Relaxed structures from a DFT study of Se on W's site in free-standing monolayer 2H-WSe2

They can include metastable forms and reference structures, such as a clean host or a free molecule. Learned potentials proposed many of the starting structures, and made any amorphous part.

A slab (Se73W35, charge -2), relaxed in r2SCAN+rVV10:
108
Lattice="19.7951 0 0 -9.8975 17.143 0 0 0 19" pbc="T T F"
Se -7.901 15.99 7.496
Se 6.586 1.9 7.829
Se 9.895 1.905 7.838
Se 13.196 1.902 7.838
Se 16.501 1.901 7.834
Se 4.935 4.746 7.843
Se -1.654 4.792 7.833
Se 1.651 4.827 7.806
Se 8.242 4.76 7.838
Se 11.545 4.763 7.834
Se 14.848 4.763 7.838
Se -3.295 7.623 7.825
Se -0.001 7.637 7.831
Se 3.301 7.632 7.831
Se 6.599 7.619 7.835
Se 9.896 7.625 7.838
Se 13.195 7.621 7.838
Se -4.924 10.456 7.83
Se -1.635 10.469 7.83
Se 1.65 10.475 7.827
Se 4.938 10.467 7.831
Se 8.254 10.496 7.843
Se 11.544 10.489 7.83
Se -6.524 13.277 7.842
Se -3.25 13.305 7.817
Se 0.013 13.324 7.83
Se 3.283 13.324 7.831
Se 6.543 13.299 7.806
Se -4.863 16.154 7.842
Se -1.619 16.179 7.83
Se 1.648 16.185 7.825
Se 4.92 16.179 7.833
Se 3.224 1.862 7.892
Se -0.001 1.979 7.863
Se 9.896 13.419 7.892
Se 8.183 16.155 7.863
W 6.651 0.001 9.499
W 16.444 0.006 9.499
W 4.936 2.832 9.499
W 8.236 2.851 9.498
W 11.544 2.86 9.498
W 14.852 2.854 9.498
W 18.114 2.898 9.499
W 1.595 2.983 9.499
W -3.299 5.742 9.498
W 0.01 5.746 9.498
W 3.292 5.74 9.498
W 6.591 5.712 9.498
W 9.896 5.715 9.498
W 13.193 5.715 9.498
W -4.936 8.565 9.498
W -1.651 8.576 9.498
W 1.65 8.584 9.498
W 4.948 8.572 9.498
W 8.246 8.579 9.498
W 11.546 8.584 9.498
W -6.573 11.382 9.499
W -3.274 11.417 9.498
W 0.009 11.423 9.498
W 3.289 11.421 9.498
W 6.572 11.421 9.499
W 9.912 11.451 9.499
W -4.869 14.239 9.499
W -8.104 14.341 9.5
W -1.627 14.269 9.498
W 1.644 14.284 9.498
W 4.926 14.26 9.498
W 8.112 14.27 9.499
Se -9.199 16.738 9.501
W -6.574 16.99 9.5
W 0.012 17.134 9.498
W 3.275 17.128 9.498
Se 3.224 1.864 11.106
Se -0.002 1.979 11.135
Se 9.895 13.418 11.106
Se 8.182 16.155 11.136
Se 6.586 1.901 11.167
Se 9.895 1.904 11.158
Se 13.195 1.902 11.158
Se 16.501 1.902 11.163
Se 4.935 4.747 11.154
Se -1.654 4.793 11.164
Se 1.651 4.827 11.191
Se 8.242 4.76 11.158
Se 11.545 4.763 11.162
Se 14.847 4.764 11.158
Se -3.295 7.623 11.171
Se -0.001 7.637 11.165
Se 3.301 7.633 11.165
Se 6.599 7.618 11.162
Se 9.896 7.624 11.158
Se 13.195 7.621 11.158
Se -4.923 10.455 11.166
Se -1.635 10.469 11.166
Se 1.65 10.476 11.169
Se 4.938 10.467 11.166
Se 8.254 10.495 11.154
Se 11.544 10.488 11.168
Se -6.523 13.276 11.156
Se -3.249 13.304 11.179
Se 0.013 13.323 11.166
Se 3.283 13.324 11.165
Se 6.542 13.299 11.191
Se -4.862 16.153 11.156
Se -1.619 16.178 11.166
Se 1.647 16.185 11.171
Se 4.919 16.178 11.164
Se -7.901 15.99 11.504

A slab (Se73W35, charge -2, net moment 2 μB), relaxed in r2SCAN+rVV10:
108
Lattice="19.7951 0 0 -9.8975 17.143 0 0 0 19" pbc="T T F"
Se 6.603 1.903 7.838
Se 9.898 1.907 7.835
Se 13.193 1.903 7.838
Se -1.654 4.802 7.828
Se 1.654 4.801 7.828
Se 4.949 4.767 7.836
Se 8.248 4.764 7.835
Se 11.548 4.764 7.835
Se 14.846 4.767 7.836
Se -3.296 7.628 7.829
Se 0 7.634 7.832
Se 3.297 7.628 7.829
Se 6.597 7.621 7.837
Se 9.898 7.623 7.839
Se 13.198 7.621 7.836
Se -4.931 10.464 7.832
Se -1.643 10.472 7.829
Se 1.643 10.472 7.829
Se 4.932 10.463 7.832
Se 8.246 10.482 7.837
Se 11.55 10.483 7.837
Se -6.536 13.29 7.808
Se -3.27 13.317 7.832
Se 0 13.323 7.831
Se 3.27 13.316 7.832
Se 6.536 13.29 7.808
Se -8.027 16.146 7.752
Se 8.027 16.146 7.752
Se -4.871 16.16 7.813
Se -1.629 16.184 7.829
Se 1.63 16.184 7.83
Se 4.871 16.16 7.813
Se 3.286 1.912 7.858
Se 16.51 1.912 7.859
Se 0 1.963 7.86
Se 9.898 13.355 7.862
W 9.898 -0.001 9.499
W -1.635 2.919 9.499
W 1.636 2.918 9.499
W 4.953 2.863 9.499
W 8.251 2.86 9.499
W 11.545 2.86 9.499
W 14.842 2.863 9.499
W -3.302 5.742 9.499
W 0 5.744 9.499
W 3.303 5.742 9.499
W 6.601 5.717 9.499
W 9.898 5.714 9.499
W 13.195 5.717 9.499
W -4.94 8.57 9.499
W -1.65 8.58 9.499
W 1.65 8.58 9.499
W 4.941 8.57 9.5
W 8.245 8.578 9.5
W 11.55 8.578 9.499
W -6.572 11.412 9.5
W -3.282 11.417 9.499
W 0 11.421 9.499
W 3.283 11.417 9.5
W 6.573 11.412 9.5
W 9.898 11.425 9.5
W -8.098 14.259 9.5
W -4.911 14.259 9.499
W -1.632 14.281 9.499
W 1.632 14.281 9.499
W 4.912 14.259 9.5
W 8.098 14.258 9.5
Se 9.898 16.218 9.5
W -6.462 17.126 9.5
W -3.263 17.125 9.499
W 3.264 17.125 9.499
W 6.462 17.125 9.5
Se 3.286 1.912 11.14
Se 16.51 1.912 11.14
Se 0 1.963 11.138
Se 9.898 13.355 11.138
Se 6.603 1.903 11.16
Se 9.898 1.907 11.163
Se 13.193 1.903 11.16
Se -1.654 4.802 11.17
Se 1.654 4.801 11.17
Se 4.949 4.767 11.162
Se 8.248 4.764 11.163
Se 11.548 4.764 11.163
Se 14.846 4.767 11.162
Se -3.296 7.628 11.169
Se 0 7.634 11.166
Se 3.296 7.628 11.17
Se 6.597 7.621 11.162
Se 9.898 7.622 11.16
Se 13.198 7.621 11.162
Se -4.931 10.463 11.167
Se -1.643 10.472 11.169
Se 1.643 10.472 11.169
Se 4.931 10.463 11.167
Se 8.246 10.482 11.162
Se 11.55 10.482 11.162
Se -6.535 13.29 11.192
Se -3.27 13.316 11.167
Se 0 13.323 11.168
Se 3.27 13.316 11.167
Se 6.535 13.29 11.192
Se -8.026 16.146 11.248
Se 8.026 16.146 11.248
Se -4.871 16.16 11.186
Se -1.629 16.184 11.169
Se 1.629 16.184 11.169
Se 4.871 16.16 11.187

A slab (Se73W35, charge -2), relaxed in HSE06:
108
Lattice="19.7233 0 0 -9.8616 17.0809 0 0 0 19" pbc="T T F"
Se 6.578 1.893 7.842
Se 9.862 1.896 7.839
Se 13.146 1.893 7.842
Se 0.001 1.973 7.825
Se 4.931 4.749 7.842
Se 8.218 4.743 7.841
Se 11.506 4.743 7.841
Se 14.793 4.749 7.842
Se -1.642 4.77 7.837
Se 1.643 4.77 7.837
Se -3.284 7.6 7.835
Se 0 7.607 7.835
Se 3.285 7.6 7.835
Se 6.575 7.593 7.84
Se 9.862 7.592 7.841
Se 13.149 7.593 7.84
Se -4.919 10.43 7.837
Se -1.638 10.438 7.835
Se 1.639 10.438 7.835
Se 4.919 10.43 7.837
Se 8.218 10.442 7.841
Se 11.506 10.442 7.841
Se -6.535 13.256 7.829
Se -3.269 13.275 7.838
Se 0 13.279 7.834
Se 3.269 13.275 7.838
Se 6.535 13.255 7.829
Se -8.055 16.104 7.785
Se -4.873 16.109 7.809
Se -1.63 16.126 7.836
Se 1.631 16.126 7.836
Se 4.874 16.109 7.809
Se 8.057 16.104 7.787
Se 3.279 1.915 7.853
Se 16.446 1.915 7.854
Se 9.862 13.307 7.851
W 3.42 0.001 9.5
W 16.305 0 9.5
W 4.935 2.85 9.5
W 8.222 2.844 9.5
W 11.503 2.844 9.5
W 14.789 2.85 9.5
W -1.654 2.892 9.5
W 1.655 2.892 9.499
W -3.285 5.719 9.5
W 0 5.722 9.5
W 3.286 5.718 9.5
W 6.578 5.698 9.5
W 9.862 5.693 9.5
W 13.146 5.698 9.5
W -4.927 8.541 9.5
W 4.928 8.541 9.5
W 8.218 8.543 9.5
W 11.506 8.543 9.5
W -1.643 8.551 9.5
W 1.644 8.551 9.5
W -6.557 11.373 9.5
W -3.276 11.381 9.5
W 0 11.387 9.5
W 3.277 11.381 9.5
W 6.558 11.373 9.5
W 9.862 11.391 9.5
W -8.133 14.205 9.5
W -4.905 14.221 9.5
W -1.631 14.229 9.5
W 1.631 14.229 9.5
W 4.906 14.221 9.5
W 8.133 14.204 9.5
Se 9.863 16.37 9.502
W -3.267 17.059 9.5
W 0.001 17.077 9.5
W 3.267 17.059 9.5
Se 3.278 1.915 11.146
Se 16.446 1.915 11.146
Se 9.862 13.307 11.148
Se 6.578 1.893 11.157
Se 9.862 1.897 11.16
Se 13.146 1.893 11.157
Se 0.001 1.973 11.174
Se 4.931 4.749 11.157
Se 8.218 4.743 11.159
Se 11.506 4.743 11.159
Se 14.793 4.749 11.157
Se -1.642 4.77 11.162
Se 1.643 4.77 11.162
Se -3.284 7.6 11.164
Se 0 7.607 11.165
Se 3.285 7.599 11.164
Se 6.575 7.593 11.159
Se 9.862 7.592 11.159
Se 13.149 7.593 11.16
Se -4.919 10.43 11.163
Se -1.638 10.438 11.164
Se 1.639 10.438 11.164
Se 4.919 10.43 11.163
Se 8.218 10.442 11.159
Se 11.506 10.442 11.159
Se -6.535 13.256 11.171
Se -3.269 13.275 11.162
Se 0 13.279 11.165
Se 3.269 13.275 11.162
Se 6.535 13.255 11.171
Se -8.055 16.104 11.215
Se -4.873 16.109 11.191
Se -1.63 16.126 11.163
Se 1.631 16.126 11.164
Se 4.874 16.109 11.191
Se 8.057 16.105 11.213

A slab (Se73W35, charge -2), relaxed in HSE06:
108
Lattice="19.7233 0 0 -9.8616 17.0809 0 0 0 19" pbc="T T F"
Se -7.873 15.932 7.514
Se 6.56 1.895 7.835
Se 9.856 1.899 7.844
Se 13.143 1.898 7.845
Se 16.432 1.9 7.835
Se 4.915 4.731 7.849
Se 8.21 4.745 7.844
Se 11.5 4.748 7.839
Se 14.789 4.75 7.845
Se -1.65 4.772 7.842
Se 1.642 4.813 7.811
Se -3.285 7.596 7.831
Se -0.003 7.61 7.837
Se 3.287 7.607 7.837
Se 6.572 7.593 7.84
Se 9.857 7.598 7.844
Se 13.144 7.596 7.844
Se -4.907 10.418 7.837
Se -1.63 10.432 7.836
Se 1.642 10.439 7.833
Se 4.917 10.431 7.837
Se 8.222 10.458 7.849
Se 11.5 10.452 7.835
Se -6.499 13.229 7.846
Se -3.238 13.257 7.823
Se 0.012 13.276 7.836
Se 3.269 13.278 7.837
Se 6.514 13.252 7.812
Se -4.845 16.094 7.846
Se -1.615 16.121 7.837
Se 1.64 16.128 7.831
Se 4.904 16.124 7.842
Se 3.208 1.861 7.898
Se -0.003 1.97 7.872
Se 9.854 13.372 7.898
Se 8.154 16.098 7.871
W 6.624 0.002 9.501
W 16.384 0.02 9.501
W 4.916 2.824 9.5
W 8.203 2.843 9.501
W 14.792 2.847 9.501
W 11.498 2.853 9.501
W 18.036 2.882 9.501
W 1.586 2.975 9.5
W -3.29 5.722 9.501
W 0.009 5.727 9.501
W 3.279 5.721 9.501
W 6.565 5.694 9.501
W 9.858 5.696 9.501
W 13.14 5.697 9.501
W -4.92 8.534 9.501
W -1.647 8.546 9.501
W 4.928 8.542 9.501
W 8.213 8.548 9.501
W 1.642 8.554 9.501
W 11.501 8.555 9.501
W 13.172 11.343 9.501
W -3.263 11.377 9.501
W 0.008 11.383 9.501
W 3.274 11.382 9.501
W 6.547 11.381 9.501
W 9.874 11.411 9.501
W -4.851 14.188 9.501
W -1.623 14.218 9.501
W 1.637 14.234 9.501
W 4.906 14.209 9.501
W 8.078 14.22 9.501
W -8.076 14.28 9.501
Se -9.157 16.674 9.502
W -6.543 16.935 9.501
W 0.011 17.074 9.501
W 3.261 17.069 9.501
Se 3.208 1.861 11.103
Se -0.003 1.97 11.13
Se 9.853 13.372 11.104
Se 8.154 16.098 11.13
Se 6.56 1.895 11.166
Se 9.856 1.899 11.157
Se 13.143 1.898 11.157
Se 16.432 1.9 11.167
Se 4.915 4.731 11.152
Se 8.21 4.745 11.158
Se 11.5 4.748 11.162
Se -1.65 4.772 11.16
Se 1.642 4.813 11.19
Se 14.789 4.75 11.157
Se -3.285 7.596 11.17
Se -0.003 7.61 11.164
Se 3.287 7.607 11.164
Se 6.572 7.592 11.161
Se 9.857 7.598 11.158
Se 13.144 7.596 11.157
Se -4.907 10.418 11.165
Se -1.63 10.432 11.165
Se 1.643 10.439 11.168
Se 4.917 10.431 11.164
Se 8.222 10.458 11.152
Se 11.5 10.452 11.166
Se -6.499 13.229 11.155
Se -3.238 13.257 11.179
Se 0.012 13.276 11.165
Se 3.269 13.278 11.164
Se 6.515 13.252 11.19
Se -4.845 16.094 11.155
Se -1.615 16.122 11.165
Se 1.64 16.128 11.17
Se 4.904 16.124 11.16
Se -7.874 15.933 11.486

A slab (Se73W35, charge -2, net moment 2 μB), relaxed in HSE06:
108
Lattice="19.7233 0 0 -9.8616 17.0809 0 0 0 19" pbc="T T F"
Se 6.579 1.895 7.843
Se 9.862 1.899 7.84
Se 13.145 1.895 7.843
Se 4.932 4.75 7.84
Se 8.219 4.746 7.84
Se 11.505 4.746 7.84
Se 14.792 4.75 7.841
Se -1.648 4.783 7.833
Se 1.648 4.782 7.833
Se -3.284 7.6 7.833
Se 0 7.604 7.836
Se 3.284 7.6 7.833
Se 6.574 7.593 7.84
Se 9.862 7.595 7.842
Se 13.15 7.593 7.84
Se -4.913 10.424 7.837
Se -1.636 10.433 7.834
Se 1.636 10.433 7.834
Se 4.913 10.424 7.836
Se 8.216 10.444 7.841
Se 11.508 10.445 7.841
Se -6.509 13.241 7.81
Se 6.508 13.24 7.81
Se -3.258 13.267 7.835
Se 0 13.274 7.835
Se 3.257 13.267 7.835
Se -8.001 16.084 7.758
Se -4.856 16.1 7.819
Se -1.624 16.124 7.834
Se 1.624 16.124 7.834
Se 4.855 16.1 7.819
Se 8.002 16.084 7.759
Se 3.275 1.906 7.861
Se 16.449 1.906 7.862
Se 0 1.953 7.869
Se 9.862 13.309 7.869
W 8.221 2.848 9.5
W 11.502 2.848 9.5
W -1.633 2.906 9.5
W 1.634 2.905 9.5
W 4.935 2.853 9.5
W 14.788 2.853 9.5
W -3.291 5.721 9.5
W 0 5.721 9.5
W 3.291 5.721 9.5
W 6.577 5.697 9.5
W 9.862 5.694 9.5
W 13.146 5.697 9.5
W -4.923 8.537 9.5
W -1.643 8.547 9.5
W 1.643 8.547 9.5
W 4.923 8.537 9.5
W 8.215 8.546 9.5
W 11.508 8.546 9.5
W -6.548 11.371 9.5
W -3.27 11.375 9.5
W 0 11.38 9.5
W 3.27 11.375 9.5
W 6.548 11.37 9.5
W 9.862 11.383 9.5
W -8.064 14.202 9.5
W -4.892 14.204 9.5
W -1.626 14.227 9.5
W 1.626 14.227 9.5
W 4.891 14.204 9.5
W 8.064 14.201 9.5
Se 9.863 16.151 9.501
W -6.441 17.065 9.5
W -3.251 17.063 9.5
W 0 17.078 9.5
W 3.251 17.063 9.5
W 6.441 17.065 9.5
Se 3.275 1.906 11.139
Se 16.449 1.906 11.139
Se 0 1.954 11.132
Se 9.862 13.309 11.132
Se 6.579 1.896 11.157
Se 9.862 1.899 11.16
Se 13.145 1.896 11.158
Se 4.932 4.75 11.159
Se 8.218 4.746 11.16
Se 11.505 4.746 11.16
Se 14.792 4.75 11.159
Se -1.648 4.783 11.167
Se 1.648 4.782 11.167
Se -3.284 7.6 11.167
Se 0 7.604 11.164
Se 3.284 7.6 11.166
Se 6.574 7.593 11.159
Se 9.862 7.595 11.157
Se 13.15 7.593 11.159
Se -4.913 10.424 11.163
Se -1.636 10.433 11.166
Se 1.636 10.433 11.166
Se 4.913 10.424 11.163
Se 8.215 10.444 11.159
Se 11.508 10.444 11.159
Se -6.509 13.241 11.191
Se 6.508 13.24 11.19
Se -3.257 13.267 11.165
Se 0 13.274 11.165
Se 3.257 13.267 11.165
Se -8.001 16.085 11.242
Se -4.856 16.1 11.181
Se -1.624 16.124 11.166
Se 1.624 16.124 11.166
Se 4.855 16.1 11.182
Se 8.002 16.084 11.241

A slab (Se73W35, charge +2), relaxed in rev-vdW-DF2:
108
Lattice="19.8263 0 0 -9.9132 17.1701 0 0 0 19" pbc="T T F"
Se 3.326 1.917 7.808
Se 6.626 1.915 7.819
Se 9.915 1.913 7.816
Se 13.208 1.906 7.813
Se 16.536 1.886 7.831
Se -0.043 2.119 7.77
Se 1.677 4.826 7.806
Se 4.973 4.779 7.816
Se 8.27 4.773 7.814
Se 11.565 4.77 7.819
Se 14.861 4.77 7.815
Se -1.663 4.865 7.774
Se -3.314 7.648 7.814
Se 3.313 7.646 7.807
Se 6.617 7.63 7.812
Se 9.915 7.632 7.82
Se 13.214 7.632 7.809
Se 0.004 7.66 7.813
Se -4.951 10.481 7.821
Se -1.65 10.497 7.81
Se 1.646 10.495 7.81
Se 4.944 10.479 7.814
Se 8.263 10.49 7.816
Se 11.559 10.492 7.827
Se -6.536 13.298 7.792
Se -3.28 13.345 7.822
Se 3.279 13.341 7.819
Se 6.551 13.313 7.797
Se -0.003 13.35 7.813
Se -8.106 16.06 7.784
Se -4.896 16.206 7.816
Se -1.635 16.216 7.815
Se 1.631 16.213 7.819
Se 4.862 16.181 7.788
Se 9.897 13.389 7.867
Se 8.139 16.161 7.853
W 6.642 0.003 9.504
W 9.909 0.008 9.506
W 13.19 0 9.505
Se 0.636 0.367 9.498
W 1.693 2.945 9.496
W 4.974 2.872 9.501
W 8.271 2.871 9.503
W 11.565 2.859 9.502
W 14.865 2.854 9.492
W -1.693 3.015 9.489
W -3.308 5.739 9.493
W 6.622 5.728 9.5
W 9.915 5.724 9.501
W 13.217 5.732 9.499
W -0.001 5.753 9.494
W 3.324 5.751 9.498
W -1.657 8.599 9.498
W 1.661 8.595 9.497
W 4.962 8.578 9.497
W 8.258 8.586 9.501
W 11.572 8.581 9.503
W 14.859 8.579 9.501
W -6.597 11.436 9.508
W -3.294 11.436 9.504
W -0.002 11.445 9.501
W 3.29 11.434 9.5
W 6.595 11.422 9.499
W 9.904 11.447 9.511
W -8.148 14.197 9.513
W -4.932 14.293 9.508
W -1.639 14.311 9.505
W 1.634 14.303 9.503
W 4.928 14.292 9.502
W 8.132 14.255 9.531
W 6.498 17.085 9.474
W -6.516 17.164 9.504
Se 16.544 1.878 11.136
Se 3.323 1.922 11.193
Se 6.624 1.917 11.186
Se 9.916 1.916 11.191
Se 13.216 1.911 11.187
Se -0.058 2.118 11.216
Se 1.673 4.827 11.186
Se 4.971 4.781 11.184
Se 8.269 4.776 11.189
Se 11.567 4.771 11.183
Se 14.866 4.765 11.175
Se -1.665 4.861 11.209
Se -3.312 7.642 11.181
Se 3.312 7.646 11.188
Se 6.614 7.63 11.187
Se 9.914 7.63 11.183
Se 13.216 7.628 11.193
Se 0.004 7.656 11.18
Se -4.947 10.476 11.188
Se -1.647 10.493 11.192
Se 1.646 10.492 11.189
Se 4.943 10.476 11.184
Se 8.255 10.485 11.19
Se 11.562 10.485 11.187
Se -6.531 13.297 11.228
Se -3.278 13.343 11.189
Se -0.002 13.347 11.193
Se 3.28 13.339 11.185
Se 6.531 13.289 11.216
Se 9.902 13.378 11.172
Se -8.1 16.074 11.23
Se 8.151 16.138 11.152
Se -4.896 16.209 11.195
Se -1.636 16.216 11.196
Se 1.634 16.212 11.189
Se 4.892 16.187 11.207

A slab (Se163W80, charge +2), relaxed in r2SCAN+rVV10:
243
Lattice="29.6926 0 0 -14.8463 25.7145 0 0 0 19" pbc="T T F"
Se 3.327 1.918 7.828
Se 6.625 1.915 7.835
Se 9.915 1.911 7.834
Se 13.205 1.909 7.835
Se 16.494 1.908 7.836
Se 19.782 1.907 7.833
Se 23.077 1.903 7.83
Se -0.047 2.111 7.796
Se 1.679 4.827 7.825
Se 4.972 4.778 7.832
Se 8.267 4.771 7.832
Se 11.558 4.767 7.833
Se 14.85 4.766 7.834
Se 18.142 4.765 7.833
Se 21.436 4.765 7.836
Se 24.733 4.764 7.832
Se -1.662 4.867 7.797
Se 3.318 7.649 7.826
Se 6.614 7.629 7.829
Se 9.909 7.625 7.831
Se 13.204 7.622 7.832
Se 16.497 7.62 7.833
Se 19.79 7.622 7.832
Se 23.085 7.626 7.827
Se -3.315 7.651 7.831
Se 0.008 7.659 7.83
Se -4.957 10.49 7.829
Se -1.652 10.494 7.826
Se 1.655 10.495 7.827
Se 4.957 10.488 7.828
Se 8.257 10.48 7.829
Se 11.553 10.476 7.83
Se 14.849 10.476 7.832
Se 18.145 10.476 7.831
Se 21.44 10.478 7.833
Se -6.599 13.334 7.831
Se -3.301 13.338 7.831
Se -0.002 13.341 7.83
Se 3.3 13.339 7.828
Se 6.599 13.332 7.827
Se 9.9 13.33 7.829
Se 13.2 13.329 7.83
Se 16.497 13.329 7.832
Se 19.794 13.33 7.834
Se -8.241 16.179 7.834
Se -4.947 16.188 7.834
Se -1.65 16.192 7.832
Se 1.645 16.19 7.83
Se 4.941 16.186 7.829
Se 8.238 16.178 7.828
Se 11.545 16.179 7.828
Se 14.847 16.184 7.837
Se 18.148 16.181 7.832
Se -9.879 19.02 7.84
Se -6.585 19.039 7.834
Se -3.295 19.045 7.835
Se -0.004 19.046 7.833
Se 3.288 19.043 7.832
Se 6.576 19.033 7.827
Se 9.872 19.018 7.831
Se 13.192 19.037 7.832
Se 16.493 19.041 7.841
Se -11.463 21.841 7.81
Se 11.472 21.848 7.811
Se -8.21 21.891 7.84
Se -4.931 21.901 7.836
Se -1.645 21.904 7.835
Se 1.641 21.902 7.834
Se 4.923 21.896 7.83
Se 8.204 21.881 7.835
Se -13.043 24.611 7.804
Se 9.794 24.723 7.807
Se -9.826 24.752 7.832
Se -6.562 24.762 7.833
Se -3.284 24.763 7.836
Se -0.001 24.763 7.835
Se 3.282 24.761 7.835
Se 6.557 24.755 7.836
Se 26.408 1.879 7.86
Se 14.83 21.936 7.88
Se 13.061 24.692 7.858
W 6.643 0.004 9.502
W 9.919 0.007 9.503
W 13.203 0.005 9.503
W 16.489 0.002 9.503
W 19.769 0.004 9.502
Se 0.649 0.374 9.501
W 1.69 2.948 9.497
W 4.974 2.872 9.499
W 8.269 2.868 9.501
W 11.559 2.864 9.501
W 14.849 2.863 9.502
W 18.141 2.863 9.502
W 21.434 2.854 9.5
W 24.732 2.851 9.494
W -1.685 3.018 9.492
W -3.308 5.742 9.493
W 6.618 5.727 9.498
W 9.911 5.722 9.499
W 13.203 5.72 9.5
W 16.497 5.717 9.5
W 19.788 5.72 9.499
W 23.091 5.725 9.497
W 0.004 5.754 9.494
W 3.325 5.751 9.497
W -1.654 8.598 9.494
W 1.665 8.595 9.495
W 4.965 8.587 9.496
W 8.259 8.578 9.497
W 11.556 8.574 9.498
W 14.85 8.574 9.499
W 18.144 8.575 9.499
W 21.441 8.572 9.498
W 24.726 8.589 9.496
W -6.604 11.434 9.498
W -3.302 11.435 9.496
W 0 11.438 9.495
W 3.304 11.438 9.495
W 6.606 11.432 9.495
W 9.904 11.428 9.496
W 13.199 11.428 9.498
W 16.498 11.426 9.499
W 19.792 11.427 9.499
W -8.246 14.279 9.5
W -4.951 14.285 9.499
W -1.652 14.289 9.498
W 1.649 14.287 9.496
W 4.949 14.284 9.495
W 8.246 14.279 9.495
W 11.55 14.279 9.496
W 14.847 14.277 9.499
W 18.144 14.282 9.5
W -6.594 17.138 9.502
W -3.297 17.14 9.501
W -0.002 17.142 9.499
W 3.293 17.138 9.498
W 6.589 17.133 9.496
W 9.888 17.119 9.495
W 13.188 17.135 9.498
W 16.503 17.135 9.501
W 19.801 17.119 9.503
W -11.528 19.979 9.505
W -8.228 19.983 9.504
W -4.941 19.996 9.503
W -1.649 19.999 9.502
W 1.642 19.997 9.5
W 4.935 19.992 9.499
W 8.219 19.974 9.498
W 11.523 19.966 9.497
W 14.835 19.993 9.504
W -13.075 22.746 9.506
W -9.861 22.841 9.505
W 6.561 22.846 9.5
W 9.854 22.832 9.499
W 13.053 22.802 9.514
W -6.57 22.859 9.504
W -3.288 22.857 9.503
W -0.001 22.858 9.503
W 3.285 22.854 9.502
W 11.427 25.617 9.484
W -11.448 25.704 9.502
W 8.207 25.711 9.501
Se 26.412 1.875 11.118
Se 14.831 21.93 11.138
Se 13.068 24.68 11.14
Se 3.325 1.922 11.171
Se 6.624 1.917 11.166
Se 9.915 1.913 11.169
Se 13.205 1.911 11.169
Se 16.494 1.909 11.168
Se 19.784 1.909 11.17
Se 23.083 1.906 11.166
Se -0.054 2.113 11.196
Se 1.677 4.829 11.167
Se 4.971 4.78 11.163
Se 8.265 4.774 11.167
Se 11.558 4.769 11.167
Se 14.849 4.768 11.168
Se 18.143 4.767 11.168
Se 21.439 4.766 11.161
Se 24.736 4.763 11.157
Se -1.663 4.867 11.188
Se -3.314 7.649 11.158
Se 6.613 7.631 11.164
Se 9.908 7.627 11.165
Se 13.203 7.624 11.166
Se 16.497 7.622 11.166
Se 19.791 7.623 11.166
Se 23.087 7.626 11.166
Se 0.007 7.659 11.159
Se 3.317 7.65 11.165
Se -4.955 10.488 11.164
Se -1.651 10.493 11.165
Se 1.655 10.494 11.163
Se 4.957 10.489 11.162
Se 8.256 10.481 11.163
Se 11.552 10.477 11.164
Se 14.848 10.477 11.165
Se 18.145 10.476 11.167
Se 21.441 10.477 11.164
Se -6.598 13.332 11.168
Se -3.3 13.336 11.164
Se -0.001 13.339 11.163
Se 3.301 13.338 11.163
Se 6.599 13.332 11.163
Se 9.899 13.33 11.162
Se 13.198 13.329 11.165
Se 16.496 13.328 11.166
Se 19.794 13.329 11.166
Se -8.24 16.177 11.169
Se -4.946 16.186 11.167
Se -1.649 16.189 11.167
Se 1.646 16.188 11.165
Se 4.942 16.185 11.163
Se 8.238 16.177 11.163
Se 11.543 16.178 11.165
Se 14.844 16.182 11.161
Se 18.147 16.179 11.171
Se -9.878 19.018 11.167
Se -6.584 19.037 11.172
Se -3.294 19.043 11.168
Se -0.003 19.044 11.168
Se 3.289 19.041 11.166
Se 6.578 19.031 11.168
Se 9.871 19.016 11.162
Se 13.187 19.034 11.167
Se 16.492 19.038 11.166
Se -11.462 21.842 11.201
Se 11.462 21.835 11.19
Se -8.209 21.891 11.168
Se -4.93 21.9 11.171
Se -1.644 21.903 11.17
Se 1.642 21.9 11.169
Se 4.925 21.894 11.17
Se 8.205 21.879 11.163
Se -13.04 24.618 11.204
Se 9.81 24.726 11.187
Se -9.826 24.755 11.174
Se -6.563 24.764 11.172
Se -3.284 24.764 11.17
Se -0.001 24.763 11.171
Se 3.283 24.76 11.17
Se 6.56 24.755 11.166
